Relaxed surfaces of Ti2VMo2 (R-3m)

Miller indices refer to the conventional cell with roughly a = 4.4 Å, c = 13.5 Å. A slab's termination, or an adsorbate's site, needn't be the most stable one. Unless it was free, the lattice is the bulk crystal's, which may come from another functional.

A (11-20) slab (12 Mo, 12 Ti and 6 V atoms), relaxed in PBEsol:
30
Lattice="5.168 0 0 1.4572 6.6153 0 0 0 25.648" pbc="T T F"
Ti 2.462 1.438 7.339
Ti 4.164 5.177 7.339
Mo 4.792 2.672 7.451
Mo 1.833 3.943 7.451
V 0 0 7.63
Mo 3.736 0.655 9.528
Ti 0.913 1.967 9.537
V 3.313 3.308 9.543
Ti 5.712 4.648 9.537
Mo 2.89 5.96 9.528
V 0 0 11.746
Ti 2.44 1.368 11.72
Mo 4.76 2.672 11.745
Mo 1.865 3.943 11.745
Ti 4.185 5.248 11.72
Mo 3.721 0.635 13.903
Ti 0.872 1.94 13.928
V 3.313 3.308 13.902
Ti 5.753 4.675 13.928
Mo 2.904 5.98 13.903
V 0 0 16.105
Ti 2.399 1.34 16.111
Mo 4.745 2.652 16.12
Mo 1.88 3.963 16.12
Ti 4.226 5.275 16.111
V 3.313 3.308 18.018
Mo 3.688 0.636 18.197
Mo 2.937 5.98 18.197
Ti 0.851 1.869 18.309
Ti 5.774 4.746 18.309

A (01-15) slab (12 Mo, 12 Ti and 6 V atoms), relaxed in PBEsol:
30
Lattice="4.3792 0 0 2.1896 7.7633 0 0 0 25.8616" pbc="T T F"
Ti 4.378 6.232 7.369
Ti 4.379 0.218 7.458
Mo 2.19 1.644 7.524
Mo 2.189 4.751 7.58
V 4.38 3.137 7.669
V 2.19 0.085 9.573
Ti 2.19 3.174 9.608
Mo 2.189 6.298 9.566
Mo 4.379 1.668 9.67
Ti 4.379 4.809 9.695
Ti 4.379 0.039 11.734
Mo 4.379 3.187 11.801
Ti 2.19 1.704 11.92
V 2.189 4.761 11.867
Mo 4.379 6.347 11.878
Ti 4.379 4.735 13.941
Mo 2.189 0.091 13.984
V 4.38 1.677 13.995
Mo 2.19 3.252 14.061
Ti 2.19 6.399 14.127
Ti 2.19 1.629 16.167
Mo 2.189 4.77 16.192
Mo 4.38 0.14 16.296
Ti 4.379 3.265 16.254
V 4.379 6.353 16.288
V 2.189 3.301 18.193
Mo 4.38 1.687 18.282
Mo 4.379 4.794 18.338
Ti 2.189 6.22 18.404
Ti 2.19 0.206 18.493

A (0001) slab (6 Mo, 6 Ti and 3 V atoms), relaxed in PBEsol:
15
Lattice="4.3792 0 0 -2.1896 3.7925 0 0 0 27.1337" pbc="T T F"
Ti 0 0 7.456
Mo 2.19 1.264 8.267
V 0 2.528 9.073
Mo 0 0 9.994
Ti 2.19 1.264 10.775
Ti 0 2.528 11.843
Mo 0 0 12.61
V 2.19 1.264 13.567
Mo 0 2.528 14.523
Ti 0 0 15.291
Ti 2.19 1.264 16.359
Mo 0 2.528 17.14
V 0 0 18.06
Mo 2.19 1.264 18.866
Ti 0 2.528 19.678

A (10-11) slab (16 Mo, 16 Ti and 8 V atoms), relaxed in PBEsol:
40
Lattice="5.168 0 0 -1.4572 7.9335 0 0 0 29.3064" pbc="T T F"
V 5.114 0.039 7.764
Ti 2.64 1.234 8.147
Ti -0.709 5.18 8.125
Mo 2.274 6.293 8.807
Mo 0.308 2.187 8.886
Mo 3.287 3.324 9.552
Mo -0.086 7.291 9.564
Ti 0.943 4.402 10.164
Ti 4.186 0.457 10.325
V 1.84 1.568 11.049
V 3.707 5.499 10.976
Ti 1.262 6.639 11.75
Ti 4.616 2.704 11.755
Mo 2.265 3.782 12.459
Mo -1.062 7.738 12.503
Mo 3.288 0.882 13.184
Mo -0.017 4.839 13.172
Ti 0.981 1.97 13.907
Ti 2.828 5.918 13.899
V 0.384 7.05 14.646
V 3.725 3.114 14.661
Ti 4.585 0.261 15.399
Ti 1.281 4.246 15.408
Mo 2.278 1.349 16.122
Mo 4.126 5.325 16.135
Mo 0.003 2.427 16.804
Mo 1.844 6.383 16.848
Ti 2.847 3.526 17.557
Ti -0.507 7.46 17.551
V 3.726 0.663 18.257
V 0.402 4.665 18.33
Ti 1.38 1.774 18.982
Ti 3.166 5.763 19.142
Mo 4.195 2.873 19.742
Mo 0.822 6.841 19.755
Mo 0.09 0.044 20.421
Mo 1.835 3.872 20.5
Ti 2.926 0.997 21.16
Ti -0.35 4.985 21.181
V 0.452 2.192 21.542

A (10-14) slab (12 Mo, 12 Ti and 6 V atoms), relaxed in PBEsol:
30
Lattice="4.3792 0 0 0 6.7739 0 0 0 29.2593" pbc="T T F"
Mo 0 5.348 7.554
Ti 2.19 3.134 7.916
V 0 1.04 8.537
Ti 2.19 5.82 8.702
Mo 0 3.643 9.283
Mo 2.19 1.452 9.836
Ti 0 6.045 10.371
V 2.19 3.976 10.844
Ti 0 1.866 11.285
Mo 2.19 6.452 11.823
Mo 0 4.264 12.396
Ti 2.19 2.075 12.942
V 0 6.758 13.362
Ti 2.19 4.681 13.81
Mo 0 2.52 14.336
Mo 2.19 0.312 14.923
Ti 0 4.924 15.449
V 2.19 2.847 15.897
Ti 0 0.756 16.317
Mo 2.19 5.341 16.863
Mo 0 3.153 17.437
Ti 2.19 0.965 17.975
V 0 5.629 18.416
Ti 2.19 3.56 18.888
Mo 0 1.379 19.423
Mo 2.19 5.962 19.976
Ti 0 3.785 20.557
V 2.19 1.792 20.723
Ti 0 6.471 21.343
Mo 2.19 4.257 21.705

A (01-18) slab (14 Mo, 14 Ti and 7 V atoms), relaxed in PBEsol:
35
Lattice="4.3792 0 0 0 11.0723 0 0 0 25.0276" pbc="T T F"
Ti 0 1.102 7.539
Mo 2.19 2.621 7.756
V 0 3.995 8.136
Mo 2.19 5.652 8.34
Ti 0 7.165 8.366
Ti 2.19 8.883 8.774
Mo 0 10.231 9.182
V 2.19 0.715 9.478
Mo 0 2.204 9.87
Ti 2.19 3.696 10.055
Ti 0 5.302 10.401
Mo 2.19 6.791 10.535
V 0 8.333 10.873
Mo 2.19 9.855 11.287
Ti 0 0.246 11.586
Ti 2.19 1.817 12.101
Mo 0 3.295 12.228
V 2.19 4.824 12.514
Mo 0 6.354 12.8
Ti 2.19 7.832 12.926
Ti 0 9.403 13.442
Mo 2.19 10.866 13.74
V 0 1.316 14.155
Mo 2.19 2.858 14.493
Ti 0 4.347 14.627
Ti 2.19 5.953 14.972
Mo 0 7.444 15.158
V 2.19 8.934 15.55
Mo 0 10.49 15.846
Ti 2.19 0.766 16.253
Ti 0 2.484 16.662
Mo 2.19 3.996 16.688
V 0 5.653 16.891
Mo 2.19 7.028 17.272
Ti 0 8.547 17.489
